Relaxed surfaces of RhO2 (P42/mnm)

Miller indices refer to the conventional cell with roughly a = 4.5 Å, c = 3.1 Å. A slab's termination, or an adsorbate's site, needn't be the most stable one. Unless it was free, the lattice is the bulk crystal's, which may come from another functional.

A (110) slab (16 O and 8 Rh atoms, net moment 4.1 μB), relaxed in r2SCAN:
24
Lattice="3.0887 0 0 0 6.3567 0 0 0 26.338" pbc="T T F"
O 0 0 7.165
O 1.544 1.965 8.339
O 1.544 4.391 8.339
Rh 1.544 0 8.353
Rh 0 3.178 8.485
O 0 0 9.608
O 0 3.178 10.377
Rh 0 0 11.551
O 1.544 1.231 11.564
Rh 1.544 3.178 11.602
O 1.544 5.126 11.564
O 0 3.178 12.834
O 0 0 13.504
Rh 1.544 0 14.736
O 1.544 1.947 14.775
Rh 0 3.178 14.787
O 1.544 4.409 14.775
O 0 0 15.961
O 0 3.178 16.73
Rh 0 0 17.853
O 1.544 1.213 17.999
Rh 1.544 3.178 17.985
O 1.544 5.144 17.999
O 0 3.178 19.173

A (101) slab (20 O and 10 Rh atoms, net moment 5.2 μB), relaxed in r2SCAN:
30
Lattice="4.4948 0 0 0 5.4537 0 0 0 26.0816" pbc="T T F"
O 3.604 0.172 7.236
O 3.138 2.899 7.236
Rh 4.381 1.704 7.989
Rh 2.362 4.431 7.989
O 1.376 0.6 8.7
O 0.871 3.326 8.7
O 3.667 1.861 9.769
O 3.076 4.588 9.769
Rh 2.22 0.763 10.487
Rh 0.027 3.49 10.487
O 1.405 2.379 11.263
O 0.842 5.106 11.263
O 3.089 0.906 12.274
O 3.653 3.632 12.274
Rh 2.247 2.521 13.041
Rh 0 5.248 13.041
O 0.841 1.409 13.808
O 1.406 4.136 13.808
O 3.089 2.662 14.819
O 3.653 5.389 14.819
Rh 4.468 1.552 15.595
Rh 2.275 4.279 15.595
O 1.419 0.454 16.313
O 0.828 3.181 16.313
O 3.624 1.715 17.381
O 3.119 4.442 17.381
Rh 2.133 0.61 18.092
Rh 0.114 3.337 18.092
O 1.357 2.143 18.845
O 0.89 4.87 18.845

A (320) slab (36 O and 18 Rh atoms, net moment 9.1 μB), relaxed in r2SCAN with the first 21 atoms held:
54
Lattice="3.0887 0 0 0 16.2064 0 0 0 26.7284" pbc="T T F"
O 1.544 13.752 11.253
Rh 0 14.96 11.494
O 1.544 16.167 11.736
Rh 1.544 1.87 12.118
O 0 11.602 12.078
O 0 8.345 12.157
O 1.544 3.779 12.499
Rh 0 4.987 12.741
O 1.544 6.194 12.982
O 0 1.628 13.325
Rh 1.544 8.103 13.364
O 0 14.578 13.403
O 1.544 10.012 13.746
Rh 0 11.22 13.987
O 1.544 12.427 14.229
O 0 4.605 14.65
O 0 7.862 14.572
Rh 1.544 14.336 14.611
O 1.544 0.039 14.993
Rh 0 1.247 15.234
O 1.544 2.454 15.476
O 0 15.585 7.226
O 0 5.845 8.433
Rh 1.544 15.647 8.377
O 1.544 1.37 8.509
Rh 0 2.494 9.056
O 1.544 3.71 9.209
Rh 1.544 5.627 9.6
O 0 15.343 9.595
O 0 12.093 9.677
O 1.544 7.556 9.934
Rh 0 8.718 10.304
O 1.544 9.936 10.402
O 0 5.382 10.834
Rh 1.544 11.849 10.849
O 0 2.043 10.899
O 0 14.097 15.804
Rh 1.544 4.363 15.856
O 0 10.832 15.892
O 1.544 6.257 16.342
Rh 0 7.485 16.429
O 1.544 8.648 16.8
O 0 4.07 17.047
Rh 1.544 10.589 17.124
O 0 0.871 17.152
O 1.544 12.511 17.548
Rh 0 13.725 17.655
O 1.544 14.887 18.023
O 0 10.371 18.293
Rh 1.544 0.61 18.385
O 1.544 2.526 18.838
Rh 0 3.777 18.918
O 1.544 4.87 19.319
O 0 0.366 19.543

A (210) slab (24 O and 12 Rh atoms, net moment 7.9 μB), relaxed in r2SCAN with the first 16 atoms held:
36
Lattice="3.0887 0 0 0 10.0508 0 0 0 26.9536" pbc="T T F"
O 1.544 2.852 11.19
O 0 7.425 11.417
Rh 0 4.02 11.58
O 0 0.616 11.743
O 1.544 5.189 11.969
Rh 1.544 7.036 12.585
O 1.544 8.882 13.2
O 0 3.405 13.427
Rh 0 0 13.59
O 0 6.646 13.753
O 1.544 1.168 13.979
Rh 1.544 3.015 14.595
O 1.544 4.862 15.211
O 0 9.435 15.437
Rh 0 6.03 15.6
O 0 2.626 15.763
O 1.544 0.93 7.079
O 0 5.426 7.414
Rh 0 1.966 7.611
O 1.544 3.198 7.847
Rh 1.544 5.042 8.532
O 1.544 6.919 9.118
O 0 1.442 9.431
Rh 0 8.029 9.621
O 0 4.637 9.727
O 1.544 9.235 9.861
Rh 1.544 1.005 10.577
O 1.544 7.193 15.979
Rh 1.544 9.03 16.625
O 1.544 0.818 17.288
O 0 5.414 17.438
Rh 0 2.017 17.563
O 0 8.631 17.755
O 1.544 3.074 18.224
Rh 1.544 4.967 18.608
O 0 4.882 19.758

A (100) slab (12 O and 6 Rh atoms, net moment 4.8 μB), relaxed in r2SCAN:
18
Lattice="3.0887 0 0 0 4.4948 0 0 0 27.3187" pbc="T T F"
O 1.544 3.694 7.151
Rh 0 4.42 8.051
O 1.544 1 8.746
O 0 3.218 9.53
Rh 1.544 2.22 10.271
O 0 1.279 11.078
O 1.544 3.535 11.724
Rh 0 4.462 12.534
O 1.544 0.894 13.35
O 0 3.141 13.969
Rh 1.544 2.214 14.785
O 0 1.287 15.595
O 1.544 3.527 16.24
Rh 0 4.467 17.047
O 1.544 0.97 17.789
O 0 3.248 18.573
Rh 1.544 2.173 19.268
O 0 1.447 20.167

A (211) slab (28 O and 14 Rh atoms, net moment 6 μB), relaxed in r2SCAN:
42
Lattice="5.4537 0 0 1.9553 6.7914 0 0 0 25.4806" pbc="T T F"
O 1.981 1.988 7.173
O 4.828 1.512 7.614
Rh 1.007 0.479 7.772
Rh 1.942 3.718 7.814
O 4.455 6.11 7.828
O 1.763 5.687 8.126
O 5.7 3.849 8.699
O 3.152 3.54 9.23
Rh 5.604 5.748 9.291
Rh 4.697 2.298 9.359
O 0.843 1.202 9.546
O 3.552 0.823 9.902
O 4.058 5.744 10.534
O 6.775 5.386 10.888
Rh 1.973 0.834 11.08
Rh 2.932 4.244 11.063
O 4.535 3.092 11.194
O 1.807 2.744 11.58
O 0.365 0.849 12.225
O 3.092 0.506 12.615
Rh 5.66 2.75 12.74
Rh 6.637 6.146 12.74
O 2.774 4.994 12.866
O 5.501 4.651 13.256
O 4.059 2.756 13.9
O 1.331 2.409 14.286
Rh 2.934 1.256 14.418
Rh 3.893 4.666 14.401
O 4.545 0.114 14.593
O 3.763 6.548 14.947
O 2.314 4.677 15.579
O 5.023 4.298 15.934
Rh 1.169 3.202 16.122
Rh 2.217 6.544 16.19
O 2.714 1.96 16.25
O 5.619 1.651 16.782
O 6.058 6.605 17.355
Rh 3.924 1.782 17.667
Rh 4.859 5.021 17.709
O 3.367 6.182 17.653
O 6.492 3.988 17.867
O 3.885 3.512 18.308
